Relaxed structures from a DFT study of Cd on In's site at the antiphase boundary on (110) in InAs (F-43m)

They can include metastable forms and reference structures, such as a clean host or a free molecule. Learned potentials proposed many of the starting structures, and made any amorphous part.

A guest at one site (As64CdIn63, charge -1), relaxed in r2SCAN:
128
Lattice="8.6396 -6.1091 0 8.6396 6.1091 0 0 0 34.6394" pbc="T T T"
As 4.316 -1.248 1.014
As 8.64 -1.243 1.014
As 12.964 -1.248 1.014
As 8.64 4.866 0.998
In 6.481 -2.771 1.103
In 10.8 -2.771 1.103
In 6.485 3.333 1.094
In 10.796 3.333 1.094
In 8.64 -5.844 3.176
In 4.305 0.292 3.169
In 8.64 0.284 3.179
In 12.976 0.292 3.169
As 6.474 1.803 3.248
As 10.807 1.803 3.248
As 6.491 -4.288 3.262
As 10.789 -4.289 3.262
As 4.303 -1.213 5.322
As 8.64 -1.239 5.322
As 12.977 -1.213 5.322
As 8.64 4.886 5.319
In 6.455 -2.738 5.445
In 10.825 -2.737 5.445
In 6.503 3.379 5.403
In 10.777 3.379 5.403
Cd 8.641 -5.908 7.532
As 6.483 1.719 7.533
As 10.799 1.719 7.533
As 6.486 -4.377 7.551
As 10.796 -4.377 7.551
In 8.641 0.149 7.577
In 4.303 0.176 7.583
In 12.978 0.176 7.583
In 8.64 4.492 9.538
In 4.297 -1.67 9.65
In 12.982 -1.67 9.649
As 6.462 -3.226 9.711
As 10.818 -3.226 9.711
In 8.64 -1.679 9.656
As 6.497 2.859 9.707
As 10.782 2.859 9.707
In 2.139 1.213 11.82
In 6.467 1.207 11.816
In 10.814 1.207 11.816
In 15.141 1.213 11.82
As 4.303 -0.303 11.924
As 8.64 -0.299 11.92
As 12.978 -0.304 11.923
As 8.64 5.781 11.892
As 6.481 -3.341 13.991
As 10.799 -3.341 13.991
As 6.485 2.762 13.987
As 10.795 2.762 13.987
In 4.315 -1.822 14.067
In 8.64 -1.813 14.068
In 12.966 -1.822 14.067
In 8.64 4.304 14.059
In 2.159 1.241 16.147
In 6.48 1.241 16.146
In 10.801 1.241 16.146
In 15.122 1.241 16.147
As 4.319 -0.288 16.227
As 8.64 -0.287 16.231
As 12.961 -0.288 16.227
As 8.64 5.821 16.231
As 6.479 -3.342 18.321
As 10.801 -3.342 18.321
As 6.48 2.766 18.32
As 10.8 2.766 18.32
In 4.32 -1.813 18.385
In 8.64 -1.815 18.386
In 12.961 -1.813 18.384
In 8.64 4.296 18.387
In 2.161 1.237 20.467
In 6.48 1.237 20.466
In 10.8 1.237 20.466
In 15.12 1.238 20.467
As 4.32 -0.29 20.56
As 8.64 -0.29 20.56
As 12.96 -0.29 20.56
As 8.64 5.819 20.561
As 6.48 -3.364 22.633
As 10.8 -3.364 22.633
As 6.48 2.744 22.632
As 10.8 2.744 22.632
In 4.32 -1.844 22.713
In 8.64 -1.844 22.713
In 12.96 -1.844 22.713
In 8.64 4.265 22.713
As 8.64 5.908 24.849
As 4.32 -0.201 24.851
As 8.64 -0.201 24.851
As 12.96 -0.201 24.851
In 2.16 1.381 24.898
In 6.48 1.381 24.898
In 10.8 1.381 24.898
In 15.12 1.381 24.898
In 6.48 -2.913 26.985
In 10.8 -2.913 26.985
As 4.32 -1.332 27.03
As 8.64 -1.332 27.03
As 12.96 -1.332 27.03
In 6.481 3.196 26.984
In 10.8 3.196 26.984
As 8.64 4.778 27.029
In 8.64 -5.797 29.166
As 6.48 -4.277 29.25
As 10.8 -4.277 29.25
In 4.32 0.311 29.169
In 8.64 0.31 29.17
In 12.961 0.311 29.169
As 6.48 1.831 29.248
As 10.8 1.831 29.248
As 4.319 -1.242 31.322
As 8.64 -1.244 31.322
As 12.961 -1.242 31.322
As 8.64 4.865 31.315
In 6.479 -2.77 31.417
In 10.801 -2.77 31.417
In 6.48 3.338 31.415
In 10.8 3.338 31.415
In 8.64 -5.827 33.487
In 4.318 0.28 33.499
In 8.64 0.281 33.497
In 12.963 0.28 33.499
As 6.481 -4.296 33.563
As 10.8 -4.296 33.564
As 6.479 1.808 33.558
As 10.801 1.808 33.558

A guest at one site (As64CdIn63, charge -1), relaxed in r2SCAN:
128
Lattice="8.6396 -6.1091 0 8.6396 6.1091 0 0 0 34.6394" pbc="T T T"
As 4.329 -1.252 1.007
As 8.652 -1.233 1.019
As 12.95 -1.234 1.019
As 8.633 4.858 1.008
In 6.498 -2.763 1.09
In 10.8 -2.788 1.107
In 6.465 3.346 1.09
In 10.801 3.341 1.096
In 8.67 -5.803 3.151
As 6.497 -4.282 3.247
In 4.291 0.305 3.15
In 8.615 0.297 3.189
In 12.984 0.295 3.189
As 6.462 1.827 3.247
As 10.8 1.803 3.245
As 10.801 -4.283 3.257
As 4.31 -1.215 5.311
As 8.646 -1.223 5.31
As 12.957 -1.223 5.311
As 8.653 4.893 5.311
In 6.492 -2.7 5.399
Cd 10.802 -2.728 5.412
In 6.472 3.409 5.4
In 10.802 3.371 5.396
As 6.493 -4.378 7.53
As 10.799 -4.361 7.543
In 8.618 0.148 7.537
In 12.979 0.149 7.538
As 6.466 1.73 7.529
As 10.799 1.711 7.527
In 8.671 -5.945 7.572
In 4.288 0.164 7.572
In 4.334 -1.68 9.632
In 8.656 -1.665 9.634
In 12.943 -1.665 9.634
In 8.628 4.43 9.632
As 10.8 -3.262 9.727
As 6.497 -3.249 9.708
As 6.464 2.861 9.707
As 10.8 2.86 9.697
In 2.16 1.21 11.839
In 6.475 1.207 11.822
In 10.8 1.214 11.821
In 15.125 1.206 11.823
As 4.318 -0.316 11.914
As 8.64 -0.305 11.916
As 12.96 -0.306 11.916
As 8.643 5.793 11.915
As 6.483 -3.347 13.991
As 10.8 -3.346 14.004
As 6.478 2.762 13.991
As 10.8 2.763 13.992
In 4.322 -1.82 14.069
In 8.641 -1.816 14.068
In 12.959 -1.816 14.068
In 8.639 4.289 14.069
As 4.32 -0.291 16.23
As 8.639 -0.289 16.229
As 12.961 -0.288 16.23
In 2.161 1.239 16.16
In 6.479 1.239 16.152
In 10.8 1.239 16.151
In 15.122 1.239 16.152
As 8.641 5.818 16.23
As 6.481 -3.344 18.323
As 10.8 -3.343 18.328
As 6.48 2.765 18.323
As 10.8 2.765 18.322
In 4.321 -1.815 18.389
In 8.64 -1.814 18.389
In 12.96 -1.814 18.389
In 8.64 4.294 18.389
In 2.161 1.236 20.474
In 6.48 1.236 20.471
In 10.8 1.236 20.471
In 15.121 1.236 20.471
As 4.32 -0.292 20.561
As 8.64 -0.291 20.561
As 12.96 -0.291 20.561
As 8.641 5.817 20.561
As 6.481 -3.365 22.634
As 10.8 -3.365 22.635
As 6.48 2.744 22.634
As 10.8 2.744 22.634
In 4.321 -1.845 22.717
In 8.64 -1.844 22.717
In 12.96 -1.844 22.717
In 8.64 4.264 22.717
As 4.321 -0.201 24.851
As 8.64 -0.2 24.851
As 12.961 -0.2 24.851
In 2.161 1.381 24.902
In 6.48 1.381 24.902
In 10.8 1.381 24.902
In 15.121 1.381 24.902
As 8.641 5.908 24.851
In 6.481 -2.912 26.988
In 10.8 -2.911 26.986
As 4.321 -1.332 27.031
As 8.64 -1.331 27.031
As 12.96 -1.331 27.031
In 6.48 3.197 26.988
In 10.8 3.197 26.989
As 8.64 4.778 27.031
In 8.641 -5.797 29.172
As 6.481 -4.277 29.249
As 10.801 -4.277 29.245
In 4.321 0.312 29.172
In 8.64 0.312 29.173
In 12.961 0.312 29.173
As 6.48 1.832 29.249
As 10.801 1.831 29.249
As 4.321 -1.243 31.32
As 8.641 -1.24 31.323
As 12.96 -1.24 31.323
As 8.64 4.866 31.32
In 6.482 -2.769 31.418
In 10.801 -2.768 31.412
In 6.479 3.34 31.418
In 10.801 3.341 31.416
In 8.645 -5.828 33.498
In 4.316 0.282 33.498
In 8.641 0.285 33.503
In 12.96 0.285 33.504
As 6.485 -4.299 33.559
As 10.8 -4.294 33.552
As 6.477 1.81 33.559
As 10.8 1.814 33.559

A guest at one site (As64CdIn63, charge -1), relaxed in r2SCAN:
128
Lattice="8.6396 -6.1091 0 8.6396 6.1091 0 0 0 34.6394" pbc="T T T"
As 4.307 -1.229 1.015
As 8.64 -1.249 1.013
As 12.974 -1.229 1.015
As 8.64 4.869 1.006
In 6.46 -2.761 1.115
In 10.82 -2.761 1.115
In 6.505 3.356 1.072
In 10.776 3.356 1.072
Cd 8.64 -5.81 3.135
As 6.491 -4.293 3.244
As 10.79 -4.293 3.244
In 4.308 0.335 3.156
In 8.641 0.298 3.156
In 12.973 0.335 3.156
As 6.489 1.824 3.241
As 10.792 1.825 3.241
As 4.302 -1.209 5.306
As 8.64 -1.231 5.307
As 12.978 -1.209 5.306
As 8.641 4.901 5.298
In 6.456 -2.732 5.359
In 10.825 -2.732 5.359
In 6.511 3.387 5.399
In 10.769 3.387 5.399
In 8.64 -5.975 7.548
As 6.49 -4.374 7.521
As 10.791 -4.375 7.521
As 6.472 1.717 7.531
As 10.809 1.717 7.531
In 8.64 0.148 7.553
In 4.304 0.153 7.559
In 12.977 0.153 7.559
In 4.317 -1.672 9.639
In 8.64 -1.669 9.64
In 12.965 -1.672 9.639
In 8.64 4.447 9.647
As 6.48 -3.248 9.702
As 10.801 -3.248 9.702
As 6.484 2.855 9.705
As 10.797 2.855 9.705
In 2.16 1.211 11.824
In 6.48 1.209 11.827
In 10.801 1.209 11.827
In 15.121 1.211 11.824
As 4.319 -0.311 11.917
As 8.641 -0.31 11.919
As 12.961 -0.311 11.917
As 8.641 5.8 11.927
As 6.48 -3.347 13.992
As 10.801 -3.347 13.992
As 6.481 2.762 13.994
As 10.8 2.762 13.994
In 4.32 -1.818 14.072
In 8.641 -1.82 14.072
In 12.961 -1.818 14.072
In 8.641 4.29 14.079
As 4.32 -0.291 16.231
As 8.64 -0.291 16.231
As 12.961 -0.291 16.231
In 2.161 1.239 16.155
In 6.48 1.238 16.156
In 10.801 1.238 16.156
In 15.12 1.239 16.155
As 8.64 5.82 16.235
As 6.48 -3.345 18.324
As 10.801 -3.345 18.324
As 6.481 2.763 18.324
As 10.8 2.763 18.324
In 4.32 -1.816 18.393
In 8.64 -1.816 18.392
In 12.961 -1.816 18.393
In 8.64 4.293 18.395
In 2.161 1.235 20.475
In 6.48 1.234 20.475
In 10.801 1.234 20.475
In 15.12 1.235 20.475
As 4.32 -0.293 20.563
As 8.641 -0.293 20.563
As 12.961 -0.293 20.563
As 8.641 5.817 20.563
As 6.48 -3.366 22.636
As 10.801 -3.366 22.636
As 6.481 2.742 22.636
As 10.8 2.742 22.636
In 4.32 -1.846 22.722
In 8.64 -1.846 22.722
In 12.961 -1.846 22.722
In 8.64 4.262 22.72
As 8.641 5.908 24.849
As 4.32 -0.201 24.853
As 8.641 -0.202 24.853
As 12.961 -0.201 24.853
In 2.161 1.381 24.907
In 6.481 1.38 24.907
In 10.8 1.38 24.907
In 15.12 1.381 24.907
In 6.479 -2.913 26.994
In 10.801 -2.913 26.994
As 4.32 -1.332 27.032
As 8.64 -1.334 27.032
As 12.961 -1.332 27.032
In 6.481 3.197 26.992
In 10.8 3.197 26.992
As 8.64 4.778 27.028
In 8.64 -5.796 29.17
In 4.318 0.31 29.178
In 8.64 0.31 29.176
In 12.963 0.31 29.178
As 6.48 1.828 29.249
As 10.801 1.828 29.249
As 6.481 -4.276 29.254
As 10.8 -4.276 29.255
As 4.316 -1.246 31.323
As 8.64 -1.241 31.324
As 12.965 -1.246 31.323
As 8.64 4.868 31.311
In 6.481 -2.768 31.427
In 10.8 -2.767 31.427
In 6.485 3.337 31.419
In 10.795 3.337 31.419
In 8.64 -5.845 33.506
In 4.304 0.288 33.497
In 8.641 0.286 33.504
In 12.977 0.288 33.497
As 6.491 -4.29 33.569
As 10.79 -4.29 33.569
As 6.471 1.802 33.555
As 10.81 1.802 33.555

A guest at one site (As64CdIn63, charge -1), relaxed in r2SCAN:
128
Lattice="8.6396 -6.1091 0 8.6396 6.1091 0 0 0 34.6394" pbc="T T T"
As 4.313 -1.23 1.005
As 8.652 -1.238 1.005
As 12.95 -1.238 1.004
As 8.649 4.878 1.005
Cd 10.801 -2.763 1.097
In 6.495 -2.721 1.073
In 6.466 3.388 1.073
In 10.801 3.351 1.075
In 8.617 0.3 3.116
In 12.982 0.299 3.117
In 8.663 -5.805 3.159
As 6.495 -4.281 3.233
As 10.8 -4.294 3.249
In 4.296 0.303 3.159
As 6.464 1.828 3.233
As 10.8 1.806 3.234
As 4.331 -1.235 5.31
As 8.649 -1.21 5.296
As 12.952 -1.211 5.296
As 8.631 4.875 5.31
In 10.8 -2.752 5.369
In 6.499 -2.738 5.382
In 6.464 3.372 5.383
In 10.801 3.369 5.374
As 6.485 -4.389 7.527
As 10.8 -4.375 7.533
As 6.476 1.721 7.527
As 10.8 1.725 7.526
In 8.648 -5.964 7.558
In 4.313 0.145 7.557
In 8.64 0.145 7.554
In 12.96 0.145 7.554
In 4.321 -1.672 9.642
In 8.642 -1.671 9.642
In 12.959 -1.671 9.642
In 8.641 4.437 9.642
As 6.482 -3.254 9.704
As 10.801 -3.254 9.715
As 6.479 2.856 9.704
As 10.801 2.855 9.705
In 2.161 1.208 11.836
In 6.479 1.21 11.829
In 10.8 1.208 11.829
In 15.121 1.21 11.829
As 4.321 -0.313 11.92
As 8.639 -0.311 11.919
As 12.961 -0.311 11.919
As 8.64 5.797 11.92
As 6.481 -3.348 13.994
As 10.8 -3.347 13.997
As 6.48 2.761 13.994
As 10.8 2.761 13.993
In 4.321 -1.82 14.077
In 8.64 -1.819 14.076
In 12.961 -1.819 14.076
In 8.64 4.289 14.077
As 4.32 -0.291 16.232
As 8.64 -0.29 16.232
As 12.96 -0.29 16.232
In 2.161 1.238 16.16
In 6.48 1.238 16.159
In 10.8 1.238 16.158
In 15.121 1.238 16.159
As 8.641 5.818 16.232
As 6.481 -3.345 18.325
As 10.8 -3.345 18.325
As 6.48 2.764 18.325
As 10.8 2.764 18.325
In 4.321 -1.817 18.396
In 8.64 -1.816 18.396
In 12.96 -1.816 18.396
In 8.64 4.293 18.396
In 2.161 1.235 20.477
In 6.48 1.235 20.478
In 10.8 1.235 20.479
In 15.12 1.235 20.478
As 4.32 -0.293 20.563
As 8.64 -0.293 20.563
As 12.96 -0.293 20.563
As 8.64 5.816 20.563
As 6.481 -3.366 22.637
As 10.8 -3.365 22.634
As 6.48 2.743 22.637
As 10.8 2.743 22.638
In 4.32 -1.846 22.725
In 8.64 -1.845 22.725
In 12.96 -1.845 22.725
In 8.64 4.263 22.725
As 4.321 -0.2 24.852
As 8.64 -0.199 24.853
As 12.961 -0.199 24.853
In 2.161 1.383 24.907
In 6.48 1.383 24.912
In 10.8 1.382 24.912
In 15.121 1.383 24.911
As 8.641 5.909 24.852
In 6.482 -2.91 26.997
In 10.8 -2.908 26.988
As 4.321 -1.331 27.031
As 8.641 -1.328 27.033
As 12.96 -1.328 27.033
In 6.478 3.199 26.998
In 10.8 3.199 26.997
As 8.64 4.778 27.031
In 8.646 -5.797 29.178
As 10.8 -4.271 29.243
In 4.315 0.313 29.178
In 8.64 0.314 29.185
In 12.961 0.314 29.185
As 6.485 -4.278 29.252
As 6.476 1.831 29.253
As 10.8 1.834 29.253
As 4.329 -1.249 31.318
As 8.652 -1.232 31.331
As 12.949 -1.232 31.332
As 8.633 4.861 31.318
In 6.497 -2.759 31.417
In 10.8 -2.786 31.434
In 10.8 3.346 31.423
In 6.465 3.351 31.417
In 8.669 -5.805 33.479
In 4.292 0.304 33.478
In 8.618 0.295 33.519
In 12.982 0.295 33.519
As 6.496 -4.282 33.558
As 10.8 -4.285 33.57
As 6.464 1.827 33.558
As 10.8 1.808 33.557
